Relaxed surfaces of Zr3La2K2O10 (P21/c)

Miller indices refer to the conventional cell with roughly a = 15.9 Å, b = 5.8 Å, c = 5.9 Å, beta = 100.7°. A slab's termination, or an adsorbate's site, needn't be the most stable one. Unless it was free, the lattice is the bulk crystal's, which may come from another functional.

A (100) slab (4 K, 4 La, 20 O and 6 Zr atoms), relaxed in r2SCAN:
34
Lattice="5.7128 0 0 0 5.7414 0 0 0 28.9845" pbc="T T F"
K 2.896 0.053 7.828
K 5.673 2.924 7.828
O 0.2 0.043 8.156
O 2.656 2.914 8.156
Zr 5.707 0.088 10.035
Zr 2.862 2.958 10.035
O 4.557 1.819 10.243
O 4.012 4.689 10.243
O 1.591 1.389 10.76
O 1.266 4.259 10.76
La 0.013 2.781 12.211
La 2.844 5.652 12.211
O 5.192 0.272 12.495
O 3.377 3.142 12.495
O 1.705 1.274 14.041
O 1.152 4.144 14.041
Zr 0 0.115 14.492
Zr 2.856 2.986 14.492
O 4.561 1.827 14.943
O 4.008 4.697 14.943
O 2.335 2.829 16.49
O 0.521 5.699 16.49
La 2.869 0.319 16.774
La 5.7 3.19 16.774
O 4.447 1.712 18.224
O 4.122 4.582 18.224
O 1.7 1.282 18.742
O 1.156 4.152 18.742
Zr 0.006 0.142 18.95
Zr 2.851 3.013 18.95
O 5.512 0.187 20.828
O 3.057 3.057 20.828
K 2.817 0.177 21.156
K 0.04 3.047 21.156

A (011) slab (12 K, 12 La, 60 O and 18 Zr atoms), relaxed in r2SCAN with the first 36 atoms held:
102
Lattice="8.0993 0 0 -1.9536 15.8118 0 0 0 27.5929" pbc="T T F"
O 3.742 14.386 11.735
O 0.531 15.247 11.839
La 0.172 1.254 12.201
La 4.225 1.255 12.197
O 2.27 2.7 12.246
O 5.796 3.2 12.31
K 4.184 5.629 12.583
K 0.017 5.614 12.701
O 4.276 8.3 12.829
O -0.068 8.264 13.122
O 6.194 10.897 13.136
Zr 0.101 10.15 13.233
Zr 4.156 10.151 13.228
O 0.589 12.615 13.301
O 6.196 14.188 13.327
O 6.374 0.796 13.577
O 2.145 10.332 13.593
Zr 0.122 14.567 13.796
Zr 4.172 14.567 13.796
O 0.052 2.991 14
O 3.923 12.527 14.016
O 1.608 0.707 14.291
O 2.147 14.946 14.266
Zr 2.096 3.172 14.359
Zr 6.141 3.172 14.364
O 4.103 2.426 14.457
O 2.265 5.058 14.471
O 6.021 5.022 14.764
K 2.181 7.708 14.892
K 6.112 7.694 15.01
O 4.5 10.122 15.283
O -0.072 10.623 15.347
La 2.026 12.068 15.392
La 6.072 12.068 15.396
O -0.287 13.888 15.754
O 4.601 14.749 15.858
O 6.239 0.233 7.931
O 1.998 0.342 8.136
La 4.188 1.616 8.181
La -0.005 1.666 8.3
O 6.156 3.087 8.281
O 2.045 3.166 8.345
K 0.107 6.169 8.718
K 4.189 6.334 8.723
O 0.214 8.745 9.022
O 4.139 8.892 9.142
O 2.163 11.236 9.124
Zr 0.19 10.605 9.298
Zr 4.163 10.774 9.282
O 6.258 10.992 9.419
O 4.43 13.077 9.543
Zr 4.208 15.102 9.729
O 2.163 15.57 9.711
Zr 0.187 14.977 9.755
O 0.125 13.02 9.902
O 4.076 2.881 10.176
O -1.779 15.357 10.174
Zr 6.137 3.531 10.316
Zr 2.149 3.675 10.279
O 6.161 5.478 10.337
O 0.15 3.057 10.392
O 2.196 5.579 10.443
O 6.288 1.218 10.592
K 2.159 8.265 10.932
K 6.208 8.264 10.852
O 0.406 10.629 11.269
O 4.013 11.023 11.305
La 6.102 12.634 11.289
La 2.129 12.581 11.396
La 0.068 0.742 16.197
La 4.194 0.689 16.304
O 6.284 2.299 16.288
O 1.791 2.694 16.324
K 0.038 5.058 16.661
K 4.088 5.058 16.741
O 4.009 12.104 17.001
O 0.002 7.744 17.15
O 2.047 10.265 17.201
O 4.136 7.844 17.256
Zr 0.048 9.648 17.314
Zr 4.16 9.792 17.276
O 6.22 10.442 17.417
O 2.023 13.778 17.419
O 2.073 0.302 17.691
Zr 0.057 14.157 17.838
O 6.18 13.564 17.882
Zr 4.135 14.032 17.864
O 5.867 0.245 18.05
O 4.039 2.331 18.174
Zr 6.134 2.548 18.311
Zr 2.007 2.718 18.295
O 0.035 2.086 18.469
O 6.158 4.431 18.451
O 1.984 4.578 18.571
K 6.108 6.988 18.87
K 2.091 7.154 18.875
O 0.153 10.157 19.248
O 4.141 10.236 19.311
La 2.202 11.657 19.293
La 6.109 11.707 19.412
O 0.199 12.98 19.457
O 4.057 13.089 19.662

A (010) slab (8 K, 8 La, 40 O and 12 Zr atoms), relaxed in r2SCAN:
68
Lattice="5.7414 0 0 -2.7559 15.6919 0 0 0 26.779" pbc="T T F"
O 3.84 3.906 7.985
O 1.204 11.853 8.148
O 3.822 0.04 8.309
O 0.465 2.034 8.546
K 2.878 6.597 8.775
K 0.035 9.145 8.893
O 2.992 9.408 8.92
La 2.805 2.182 9.041
Zr -0.233 4.178 8.996
O 0.066 6.053 8.992
La 0.065 13.566 9.028
Zr 5.603 0.137 9.18
Zr 2.809 11.277 9.183
O 3.182 13.804 9.245
O -1.068 11.655 10.206
O 1.743 0.235 10.297
O 1.457 3.78 10.485
O 4.369 3.641 10.616
O 4.737 0.493 10.942
O 1.921 11.382 10.941
O 0.483 13.698 11.336
O 2.928 6.348 11.625
K 0.04 6.675 11.755
Zr 2.88 4.477 11.888
K 2.916 9.007 11.92
Zr 0.064 11.305 11.909
La 2.857 13.449 11.942
Zr 0.133 15.665 11.964
La 0.125 2.43 12.058
O -0.024 9.414 12.065
O 2.741 1.96 12.422
O -1.456 12.022 13.22
O -1.435 15.1 13.187
O 1.471 4.185 13.396
O 4.341 4.185 13.383
O 1.415 12.022 13.559
O 1.436 15.1 13.592
O -0.13 1.96 14.357
La 2.996 2.43 14.721
O 2.847 9.414 14.714
La -0.014 13.449 14.837
Zr -2.738 15.665 14.815
Zr 0.009 4.477 14.891
K 0.045 9.007 14.859
Zr 2.934 11.305 14.87
K 2.911 6.675 15.024
O 0.057 6.348 15.154
O -2.388 13.698 15.443
O 1.867 0.493 15.837
O -0.949 11.382 15.838
O 1.498 3.641 16.163
O 4.328 3.78 16.294
O 4.614 0.235 16.482
O 1.803 11.655 16.573
O 0.311 13.804 17.534
Zr 2.732 0.137 17.599
Zr -0.062 11.277 17.596
La -0.066 2.182 17.738
Zr 2.637 4.178 17.783
O 2.937 6.053 17.787
La 2.936 13.566 17.751
K 2.906 9.145 17.886
O 0.121 9.408 17.859
K 0.007 6.597 18.004
O 3.336 2.034 18.233
O 0.951 0.04 18.47
O -1.667 11.853 18.631
O 0.969 3.906 18.794

A (11-1) slab (12 K, 12 La, 60 O and 18 Zr atoms), relaxed in r2SCAN with the first 36 atoms held:
102
Lattice="8.0993 0 0 2.1163 15.8325 0 0 0 27.4459" pbc="T T F"
O 4.5 12.719 11.599
K 2.181 10.284 11.834
K 6.112 10.3 11.951
O 2.265 7.614 12.099
O 8.152 5.495 12.168
O 6.374 3.264 12.316
O 6.021 7.654 12.392
Zr 2.096 5.762 12.47
Zr 6.141 5.762 12.475
O 8.149 0.861 12.689
O 4.103 5.064 12.754
Zr 2.075 1.347 13.046
Zr 6.125 1.347 13.046
O 1.608 3.36 13.03
O 4.659 15.165 13.063
O 2.165 13.461 13.339
O 4.101 1.832 13.404
Zr 4.171 12.764 13.623
Zr 8.226 12.763 13.618
O 8.346 10.872 13.701
O 7.993 15.261 13.776
O 6.215 13.031 13.925
O 4.002 10.911 13.994
K 8.254 8.226 14.142
K 4.087 8.241 14.259
O 1.767 5.807 14.494
O 6.34 5.307 14.559
La 4.242 3.897 14.882
La 8.295 3.897 14.879
O 6.554 2.045 14.994
O 1.667 1.186 15.112
La 2.042 15.167 15.228
La 6.096 15.167 15.224
O 3.998 13.758 15.547
O 8.57 13.257 15.612
K 6.251 10.823 15.847
K 6.212 9.672 8.021
K 2.14 9.541 8.149
O 6.115 7.129 8.225
O 4.13 4.692 8.259
O 2.124 7.011 8.442
Zr 6.077 5.274 8.534
O 4.089 0.658 8.621
Zr 2.153 5.114 8.565
O 1.913 2.85 8.682
O 8.119 4.886 8.741
Zr 2.13 0.97 9.105
O 6.179 12.709 9.15
Zr 6.03 0.821 9.162
O 6.128 2.859 9.306
O 8.379 14.623 9.394
O 8.135 0.866 9.528
O 4.213 10.428 9.54
O 8.2 10.493 9.506
Zr 8.171 12.434 9.616
O 2.178 12.611 9.579
Zr 4.222 12.352 9.666
O 4.136 14.702 9.77
K 8.166 7.537 10.125
K 4.178 7.652 10.145
O 5.755 5.351 10.492
La 8.18 3.371 10.64
O 2.321 4.847 10.558
La 4.286 3.361 10.8
O 2.583 1.403 10.993
O 5.536 0.777 11.104
La 2.133 14.714 11.064
La 6.093 14.7 11.164
O 7.968 12.992 11.521
K 2.063 10.919 15.988
O 2.5 3.853 16.412
O 6.31 8.083 16.423
O 4.094 6.093 16.523
Zr 2.048 6.32 16.511
O 1.943 8.223 16.482
Zr 6.173 6.188 16.631
O 8.174 5.542 16.708
O 5.503 3.82 16.919
O 4.094 1.292 16.995
O 8.716 15.697 17.024
Zr 6.179 1.849 17.116
Zr 2.042 1.881 17.102
O 8.177 2.674 17.123
O 6.178 14.006 17.347
O 1.507 0.029 17.595
O 4.291 11.411 17.612
Zr 8.176 13.187 17.647
Zr 4.136 13.285 17.684
O 7.998 11.328 17.815
O 2.108 13.51 17.901
K 4.175 8.884 17.986
K 8.123 8.848 18.254
La 3.949 4.423 18.541
O 2.049 5.764 18.579
La 8.237 4.349 18.718
O 6.202 5.745 18.658
O 2.288 2.744 18.981
O 6.41 1.742 19.112
La 6.125 15.582 19.109
La 10.046 15.487 19.177
O 8.02 14.372 19.445
O 4.372 14.269 19.541

A (11-1) slab (12 K, 12 La, 60 O and 18 Zr atoms), relaxed in r2SCAN with the first 38 atoms held:
102
Lattice="8.0993 0 0 2.1163 15.8325 0 0 0 27.7458" pbc="T T F"
Zr 2.056 4.684 11.615
Zr 6.1 4.685 11.62
O 2.126 15.616 11.834
O 4.062 3.987 11.899
Zr 2.035 0.269 12.191
Zr 6.085 0.269 12.191
O 1.568 2.283 12.175
O 4.619 14.088 12.208
O 4.06 0.755 12.549
O 2.124 12.384 12.484
O 8.305 9.795 12.846
Zr 4.13 11.687 12.768
Zr 8.185 11.686 12.763
O 7.952 14.184 12.921
O 3.962 9.834 13.138
O 6.174 11.954 13.07
K 8.214 7.148 13.287
K 4.046 7.164 13.404
O 1.726 4.73 13.639
O 6.299 4.229 13.704
La 4.201 2.82 14.027
La 8.254 2.82 14.024
O 6.514 0.968 14.139
O 1.626 0.109 14.257
La 2.002 14.09 14.373
La 6.055 14.09 14.369
O 3.957 12.68 14.692
O 8.53 12.18 14.757
K 6.21 9.746 14.992
K 2.043 9.761 15.11
O 4.082 4.956 15.327
O 6.295 7.076 15.258
O 2.304 2.726 15.475
Zr 2.071 5.224 15.633
Zr 6.126 5.223 15.628
O 1.951 7.115 15.55
O 4.079 0.322 15.847
O 8.132 4.526 15.912
O 6.157 15.773 7.663
O 2.242 15.695 8.151
Zr 4.233 15.506 8.309
Zr 8.123 15.637 8.314
O 6.204 11.639 8.511
O 6.277 1.717 8.66
O 2.208 11.531 8.732
O 8.382 13.615 8.68
Zr 4.239 11.05 8.825
Zr 8.211 11.207 8.789
O 4.229 13.701 8.978
O 4.269 9.213 9.057
O 8.175 9.378 9.162
K 4.196 6.571 9.372
K 8.069 6.703 9.55
O 2.193 3.654 9.747
O 5.68 4.307 9.689
La 4.328 2.483 9.931
O 2.278 0.585 10.027
La 8.214 2.397 10.007
La 2.116 13.49 10.27
O 7.545 15.533 10.277
La 6.216 13.452 10.407
O 4.369 11.639 10.72
O 8.083 11.929 10.688
K 2.165 9.199 10.971
K 6.155 9.215 11.104
O 2.2 6.554 11.201
O 8.117 4.442 11.316
O 6.398 2.223 11.56
O 6.028 6.613 11.57
O 8.702 14.609 16.147
Zr 6.077 0.808 16.226
Zr 2.04 0.836 16.277
O 5.703 2.855 16.342
O 6.171 12.985 16.483
O 8.129 1.31 16.66
Zr 8.139 12.242 16.801
O 3.76 14.709 16.797
Zr 4.132 12.339 16.889
O 4.265 10.417 17.053
O 2.084 12.479 17.14
K 4.267 7.725 17.272
O 7.958 10.39 17.254
K 7.981 7.709 17.401
O 6.028 5.376 17.675
O 2.168 4.713 17.769
La 7.907 3.386 18.007
O 5.883 0.419 18.21
O 2.735 1.263 18.176
La 4.223 3.149 18.213
La 9.905 14.625 18.227
La 6.058 14.699 18.28
O 8.007 13.336 18.608
K 2.117 10.218 18.807
O 4.511 13.014 18.778
O 2.144 7.617 18.937
K 6.018 10.285 19.127
O 6.149 3.389 19.387
Zr 2.097 5.831 19.438
O 6.047 7.555 19.507
Zr 6.07 5.676 19.643
O 8.225 5.3 19.759
O 3.993 5.195 19.928

A (121) slab (20 K, 20 La, 100 O and 30 Zr atoms), relaxed in r2SCAN with the first 73 atoms held:
170
Lattice="12.8254 0 0 5.2176 16.1419 0 0 0 29.6776" pbc="T T F"
O 13.29 2.22 12.219
Zr 16.698 14.216 12.168
Zr 2.519 2.698 12.353
O 4.573 3.177 12.486
Zr 6.383 7.323 12.537
K 10.3 12.077 12.768
O 16.758 12.429 12.803
O 12.529 14.604 12.824
O 5.749 15.116 12.792
O 10.456 2.395 12.946
La 8.763 0.497 12.967
La 12.941 5.198 12.977
O 2.883 0.847 13.196
K 3.873 9.797 13.326
O 14.89 6.783 13.406
Zr 7.712 14.514 13.405
O 8.184 7.33 13.52
O 10.351 9.497 13.508
O 6.273 0.933 13.556
Zr 6.362 2.998 13.596
O 6.45 5.063 13.636
O 7.59 12.641 13.684
O 9.757 14.809 13.671
Zr 10.229 7.624 13.787
O 15.876 15.355 13.786
K 14.068 12.342 13.866
O 9.84 5.15 13.995
La 12.607 0.798 14.215
O 2.267 3.601 14.246
La 3.96 5.499 14.224
O 12.192 7.023 14.399
O 5.411 7.534 14.368
O 14.008 9.709 14.388
K 7.641 10.061 14.423
O 8.15 2.82 14.705
Zr 11.558 14.815 14.654
Zr 10.204 3.298 14.839
O 12.258 3.776 14.972
Zr 14.068 7.923 15.024
K 5.159 12.677 15.254
O 11.618 13.029 15.289
O 7.389 15.204 15.31
O 13.434 15.715 15.278
O 5.315 2.995 15.432
La 3.622 1.097 15.453
La 7.801 5.798 15.463
O 10.568 1.446 15.682
K 11.558 10.396 15.812
O 9.749 7.383 15.892
Zr 15.397 15.114 15.891
O 1.133 1.533 16.042
O 3.043 7.929 16.006
O 5.21 10.097 15.994
Zr 1.221 3.598 16.082
O 14.135 5.663 16.122
O 15.275 13.241 16.17
O 17.442 15.408 16.157
Zr 5.088 8.224 16.273
O 10.736 15.955 16.272
K 8.927 12.941 16.352
O 4.7 5.749 16.481
La 7.467 1.398 16.701
O 9.952 4.201 16.732
La 11.645 6.099 16.71
O 7.052 7.622 16.885
O 13.096 8.134 16.854
O 8.867 10.309 16.874
K 15.326 10.661 16.909
Zr 6.417 15.415 17.14
O 3.009 3.419 17.191
Zr 5.064 3.898 17.325
O 7.118 4.376 17.458
Zr 8.928 8.522 17.51
O 16.385 14.424 7.815
O 3.163 3.049 7.939
O 9.203 15.757 8.375
Zr 5.097 13.394 8.499
O 12.673 5.639 8.587
Zr 3.992 1.528 8.773
O 6.897 14.277 8.822
K 11.251 10.935 8.866
O 4.864 11.556 8.908
La 1.45 4.193 9.076
O 7.422 4.012 9.433
K 4.954 8.974 9.41
La 15.442 15.765 9.4
O 11.283 8.438 9.523
Zr 8.849 14.013 9.537
O 12.892 2.084 9.554
O 3.391 5.916 9.589
O 9.026 12.12 9.638
O 5.664 1.908 9.781
O 9.791 2.067 9.829
Zr 7.74 2.212 9.997
Zr 11.774 6.663 10.013
O 7.942 0.02 10.346
K 15.397 11.435 10.33
O 4.688 14.167 10.298
La 5.313 4.772 10.363
La 0.989 0.027 10.527
O 2.957 1.604 10.51
O 10.762 14.443 10.459
K 8.989 9.001 10.75
O 12.74 12.122 10.834
Zr 12.706 14.047 10.937
Zr 11.514 2.442 10.98
O 7.116 6.204 10.998
O 15.663 8.788 10.974
O 11.415 4.513 11.061
O 14.847 14.196 11.135
O 11.423 0.321 11.246
Zr 2.636 6.907 11.218
O 13.358 6.86 11.169
K 6.458 11.728 11.262
O 8.15 14.79 11.307
O 2.007 4.488 11.497
La 4.903 0.221 11.77
La 8.995 5.022 11.789
O 10.446 6.904 11.83
O 6.366 9.114 11.826
K 12.866 9.431 11.817
O 7.669 2.719 11.921
O 4.522 6.365 12.02
O 3.058 0.265 17.671
O 12.675 3.828 17.714
K 12.674 13.288 17.844
O 6.457 13.624 17.842
La 11.476 1.579 17.906
O 15.168 15.851 17.868
O 5.635 2.056 18.109
La 2.758 6.153 18.094
K 6.464 11.039 18.235
O 4.639 7.958 18.392
O 8.975 6.309 18.45
Zr 10.126 15.882 18.484
O 10.73 8.575 18.638
O 12.24 15.882 18.585
O 0.47 0.409 18.657
O 8.835 2.106 18.653
Zr 8.964 4.161 18.654
Zr 12.899 8.646 18.754
K 16.638 13.613 18.795
O 9.912 13.999 18.764
O 12.856 10.574 18.865
O 4.737 4.902 19.07
La 6.528 6.39 19.077
La 2.273 2.001 19.277
O 12.433 6.598 19.334
O 7.833 8.647 19.291
O 3.813 10.869 19.393
K 10.177 11.284 19.416
O 1.878 4.595 19.592
O 14.845 8.313 19.55
Zr 13.899 15.968 19.628
Zr 12.739 4.387 19.653
O 10.604 4.55 19.825
Zr 3.915 9.054 19.875
O 4.264 0.874 20.1
O 7.583 4.466 20.143
O 14.314 14.174 20.101
O 12.93 2.558 20.211
La 6.438 2.349 20.343
La 10.137 6.924 20.314
K 7.755 13.733 20.258
K 14.32 11.756 20.701
O 7.862 11.155 20.839
O 7.882 0.926 21.087
O 5.49 8.708 21.103
Zr 7.489 9.319 21.122
O 8.952 8.19 21.816

A (11-2) slab (16 K, 16 La, 80 O and 24 Zr atoms), relaxed in r2SCAN with the first 57 atoms held:
136
Lattice="12.7869 0 0 -6.3419 15.6922 0 0 0 26.0621" pbc="T T F"
O -0.413 3.779 11.149
O 12.579 0.489 11.236
O 6.142 11.519 11.233
O 5.725 3.779 11.277
O 8.093 2.054 11.37
O -0.657 11.52 11.437
O 5.655 0.491 11.502
O 1.525 9.412 11.643
La -5.114 13.466 11.597
Zr 7.708 0.059 11.749
Zr 7.717 4.511 11.744
K 1.411 6.731 11.712
K 7.663 9.079 11.785
Zr 1.358 11.298 11.753
La 1.401 2.344 11.9
O 7.549 6.398 11.855
O 3.419 15.319 11.995
O 9.731 4.289 12.06
O 0.982 13.755 12.127
O 3.349 12.03 12.22
O 2.932 4.29 12.264
O -3.3 12.031 12.348
O -3.505 15.321 12.261
O -1.024 6.405 12.95
La -1.268 13.474 12.877
Zr 11.549 0.067 13.031
Zr -1.223 4.52 13.023
K -1.134 9.087 12.993
Zr 5.193 11.307 13.039
O 5.73 13.761 12.954
O 11.026 2.066 13.108
K 5.103 6.74 13.069
O 4.994 9.421 13.112
La 5.238 2.352 13.185
O 7.27 3.795 13.714
O 7.474 0.506 13.801
O 0.62 3.796 13.842
O 1.038 11.536 13.798
O 2.988 2.071 13.935
O 7.025 11.537 14.002
O 0.551 0.507 14.067
O -3.579 9.429 14.208
La 2.569 13.483 14.162
Zr 2.604 0.075 14.314
Zr 2.612 4.528 14.309
K 9.094 6.748 14.277
Zr -3.747 11.315 14.318
O 2.445 6.414 14.42
K 2.558 9.096 14.35
La 9.084 2.36 14.465
O 4.627 4.306 14.625
O -1.686 15.336 14.56
O -4.123 13.772 14.692
O 10.614 4.307 14.829
O -1.755 12.047 14.785
O 4.178 15.337 14.826
O 4.382 12.048 14.913
O 1.756 14.315 7.293
O 8.718 5.907 7.381
O 8.194 2.17 7.676
Zr 8.804 0.215 8.005
Zr 8.968 4.161 7.999
K 9.078 8.62 7.954
La 2.797 2.161 8.351
O 0.358 2.066 8.645
O -1.264 11.518 8.632
O 4.686 0.666 8.684
O 4.613 3.65 8.668
O 10.751 3.787 8.807
O 4.706 11.583 8.783
O 10.64 0.173 8.872
La 0.109 13.271 8.923
K 6.421 6.624 9.023
O 6.82 9.353 9.122
Zr -0.009 0.106 9.282
Zr -0.032 4.359 9.257
O -0.23 6.224 9.303
K -0.016 9.104 9.283
Zr 6.588 11.24 9.278
La 6.281 2.236 9.444
O -4.328 15.654 9.401
O 1.982 4.151 9.478
O 7.941 4.269 9.648
O 6.244 13.818 9.585
O 1.413 15.599 9.637
O -4.324 11.98 9.695
O 1.803 12.087 9.854
La 3.906 13.169 10.096
K 3.98 9.099 10.296
O -2.584 9.409 10.342
Zr -2.418 11.35 10.27
Zr 3.871 4.526 10.44
O 4.141 6.405 10.422
O -1.86 13.734 10.402
Zr -2.459 15.642 10.424
K -2.52 6.723 10.598
O 3.376 2.063 10.665
La 10.312 2.265 10.737
K 6.416 9.001 15.434
La 6.443 13.683 15.415
O 0.538 13.753 15.384
Zr 6.49 0.166 15.62
O 5.944 2.105 15.562
O 6.617 6.399 15.621
O -0.202 9.423 15.64
Zr 0.066 11.305 15.626
Zr 6.472 4.462 15.725
K 0.04 6.594 15.768
La 0.258 2.323 15.99
O 2.207 3.731 16.212
O 2.589 0.521 16.325
O 8.349 3.852 16.391
O 10.509 1.973 16.476
La -2.292 13.744 16.514
O -3.98 11.687 16.586
O 1.929 11.658 16.596
O 8.26 0.095 16.668
K 4.029 6.652 16.745
La 3.979 2.487 16.798
Zr 10.331 4.4 16.802
K -2.476 8.914 16.806
O 4.129 9.602 16.773
Zr 3.938 11.469 16.786
Zr 4.045 15.685 16.798
O 6.002 15.425 16.915
O 10.126 6.296 17.068
O -0.591 3.969 17.283
O 5.342 4.28 17.371
O 5.985 11.917 17.375
O -0.71 12.252 17.387
O 3.558 13.68 17.442
O -0.763 15.241 17.367
La 1.165 13.674 17.714
K 7.696 6.615 18.012
O 7.678 9.322 17.971
Zr 7.635 11.153 17.999

A (110) slab (8 K, 8 La, 40 O and 12 Zr atoms), relaxed in r2SCAN with the first 24 atoms held:
68
Lattice="5.7414 0 0 -2.7559 16.6994 0 0 0 26.4735" pbc="T T F"
La 3.173 14.936 11.494
O -1.617 11.996 11.625
Zr 2.96 7.631 11.868
O -0.039 14.494 11.871
Zr 2.897 0.276 12.23
O 1.254 11.793 12.183
La -0.073 9.667 12.616
O 2.931 2.118 12.683
K 0.05 2.333 13.071
O -1.097 7.43 13.077
O 3.14 9.763 13.188
O -1.544 16.353 13.285
Zr 2.986 11.814 13.394
O 1.774 7.274 13.503
O 2.831 13.865 13.601
K 2.936 4.595 13.717
O 1.326 16.198 13.712
O 0.054 4.809 14.106
La 0.302 13.961 14.173
Zr 0.089 6.651 14.559
O -1.024 11.834 14.606
O 0.269 9.133 14.918
Zr 3.011 15.996 14.921
O 1.846 11.631 15.163
O 3.181 12.142 7.668
O -2.241 16.004 8.031
Zr 3.039 13.932 8.208
K 2.987 6.69 8.273
O 1.997 9.103 8.345
O 3.848 1.176 8.365
O -0.128 6.98 8.672
La 0.063 15.97 8.888
Zr 0.265 8.709 9.281
Zr 5.553 1.08 9.368
O -1.276 13.889 9.534
O 1.584 13.892 9.549
La 2.885 10.671 9.56
O 0.209 11.006 9.603
O 0.112 2.821 10.017
K 2.865 3.283 10.145
O 1.529 0.19 10.518
O 4.232 8.899 10.586
Zr 0.077 12.674 10.717
O 4.44 0.024 10.753
K 0.027 5.504 10.894
O 2.917 5.92 11.004
O 1.327 8.631 11.001
La 2.677 8.921 15.342
O -1.193 14.854 15.832
O 0.096 0.968 15.852
O 4.171 6.951 15.942
K 2.976 1.267 16.031
O 1.681 14.771 16.143
Zr 0.103 10.9 16.196
K 0.091 3.511 16.469
O 1.205 6.675 16.503
O 3.091 3.977 16.602
La 2.884 12.864 16.949
O -1.506 9.958 17.009
Zr 2.971 5.814 17.096
O 1.288 9.678 17.308
O 0.463 12.618 17.339
Zr -0.124 14.7 17.566
La -0.313 8.101 17.82
O 0.291 16.388 18.288
O -1.845 14.17 18.442
K 2.916 16.643 18.579
O 3.898 6.501 18.651

A (021) slab (20 K, 20 La, 100 O and 30 Zr atoms), relaxed in r2SCAN with the first 73 atoms held:
170
Lattice="12.8254 0 0 -2.4674 15.7398 0 0 0 29.6031" pbc="T T F"
K 5.096 7.442 12.038
O 0.506 12.77 12.245
Zr 11.523 5.236 12.294
O 8.946 14.505 12.29
La 5.256 3.068 12.392
Zr 11.502 0.798 12.655
La 2.455 14.267 12.919
O 11.59 2.83 13.021
Zr 9.013 12.1 13.017
O 7.205 4.565 13.066
O 0.499 5.087 13.265
K 2.615 9.893 13.272
O 7.408 1.29 13.392
O 2.155 2.859 13.39
O 9.073 10.235 13.362
K 9.013 7.554 13.462
Zr 2.544 5.336 13.575
O 2.666 7.229 13.595
O 0.465 0.446 13.723
La 9.101 3.168 13.671
O 4.845 12.38 13.726
O -1.936 12.89 13.776
Zr 2.519 0.898 13.93
O 4.573 1.349 14.138
O 4.507 4.645 14.085
O 10.552 5.155 14.134
La 6.295 14.367 14.189
O -0.095 10.306 14.265
Zr 0.027 12.199 14.286
K 6.383 9.981 14.398
O 10.456 0.505 14.468
O 6.323 7.299 14.498
O 0.416 14.676 14.471
K -0.044 7.642 14.588
O 2.072 12.448 14.595
Zr 6.383 5.435 14.843
O 8.191 12.97 14.795
O 3.806 14.704 14.839
La 0.116 3.268 14.941
Zr 6.362 0.997 15.205
La 10.14 14.467 15.469
O 6.45 3.03 15.571
O 2.064 4.764 15.615
Zr 3.873 12.299 15.567
O 8.184 5.286 15.815
K 10.3 10.093 15.822
O 2.267 1.49 15.942
O 9.84 3.059 15.939
O 3.933 10.435 15.912
K 3.873 7.753 16.012
Zr 10.229 5.535 16.124
O 10.351 7.428 16.145
La 3.96 3.368 16.221
O 8.15 0.646 16.272
O -0.296 12.58 16.276
O 5.749 13.09 16.325
Zr 10.204 1.097 16.48
O -0.633 4.844 16.634
O 12.258 1.548 16.687
O 5.411 5.354 16.684
La 1.155 14.566 16.739
O 7.59 10.505 16.815
Zr 7.712 12.399 16.835
K 1.242 10.181 16.948
O 5.315 0.704 17.018
O 1.182 7.499 17.048
O 8.101 14.875 17.02
K 7.641 7.841 17.138
O 9.757 12.648 17.145
O 3.051 13.169 17.344
Zr 1.243 5.634 17.393
O -1.334 14.904 17.389
La 7.801 3.467 17.491
La 0.203 13.876 8.122
O 10.841 4.363 8.208
K -0.1 9.339 8.366
O -0.114 6.769 8.516
O 2.202 12.449 8.535
O 2.396 0.476 8.647
Zr -0.055 4.887 8.568
O 8.551 12.54 8.805
O 11.049 0.387 8.899
O 0.024 2.535 8.881
O 1.994 4.526 8.998
Zr 0.146 0.552 9.053
O -0.412 11.957 9.192
K 3.872 9.63 9.344
O 10.233 9.899 9.274
Zr 10.274 11.816 9.35
O -1.872 14.21 9.254
La 3.887 13.987 9.395
K 10.189 7.147 9.459
O 5.624 15.609 9.496
La 10.438 2.711 9.601
O 3.766 7.023 9.605
Zr 3.758 5.17 9.807
O 5.553 12.621 9.777
O 1.285 14.318 10.019
La 7.534 14.1 10.091
Zr 3.718 0.659 10.233
Zr 1.364 11.931 10.406
O 3.717 2.644 10.533
O -0.432 4.569 10.543
O 5.639 4.827 10.65
K 7.756 9.667 10.594
O 1.459 10.039 10.609
O 5.614 0.377 10.938
O 7.487 2.769 10.888
O 7.89 6.864 10.928
K 1.272 7.339 10.862
O 0.148 0.853 11.031
La 1.36 3.129 11.097
Zr 7.651 4.989 11.116
Zr 7.727 0.767 11.264
O 10.195 12.12 11.291
O 3.184 12.594 11.274
O 9.666 4.436 11.451
O 9.778 1.166 11.597
O 2.898 5.044 11.597
O 5.139 10.078 11.665
Zr 5.235 11.994 11.74
La -1.429 14.216 11.761
K -1.325 9.748 11.909
O 2.837 0.269 11.957
O 11.447 7.111 12.012
O 7.251 12.278 12.021
O 5.324 14.513 12.02
Zr 1.259 1.197 17.838
La 4.822 14.745 17.902
O 1.429 3.279 17.979
Zr -1.214 12.408 18.201
O 9.801 4.965 18.318
O 3.1 5.503 18.332
O -1.236 10.512 18.338
O 4.893 3.256 18.407
K 5.166 10.365 18.352
O 9.868 1.831 18.51
K 11.573 7.933 18.506
La 11.88 3.512 18.677
Zr 5.102 5.794 18.683
O 5.23 7.703 18.8
O 0.678 13.124 18.779
O 3.021 1.183 18.881
O 7.43 12.828 18.861
O 7.211 1.309 19.134
O 7.098 5.069 19.14
La 9.294 14.717 19.137
Zr 5.025 1.175 19.197
O 0.261 5.388 19.213
O 2.636 10.799 19.296
Zr 2.544 12.687 19.281
O -0.082 1.238 19.366
O 2.872 14.945 19.377
K 2.545 8.16 19.524
O 8.814 7.795 19.579
K 9.155 10.642 19.692
O 4.654 12.953 19.731
O 10.522 13.088 19.793
La 2.975 3.586 19.852
Zr 8.769 5.951 19.906
Zr 8.894 1.25 20.142
Zr 6.437 12.941 20.534
O 4.638 5.136 20.618
O 6.981 15.065 20.597
O 4.824 2.237 20.911
O 8.587 2.772 21.244
K 6.692 8.505 21.163
O 6.859 11.268 21.271
La 6.463 3.926 21.363
O 7.949 5.72 21.654
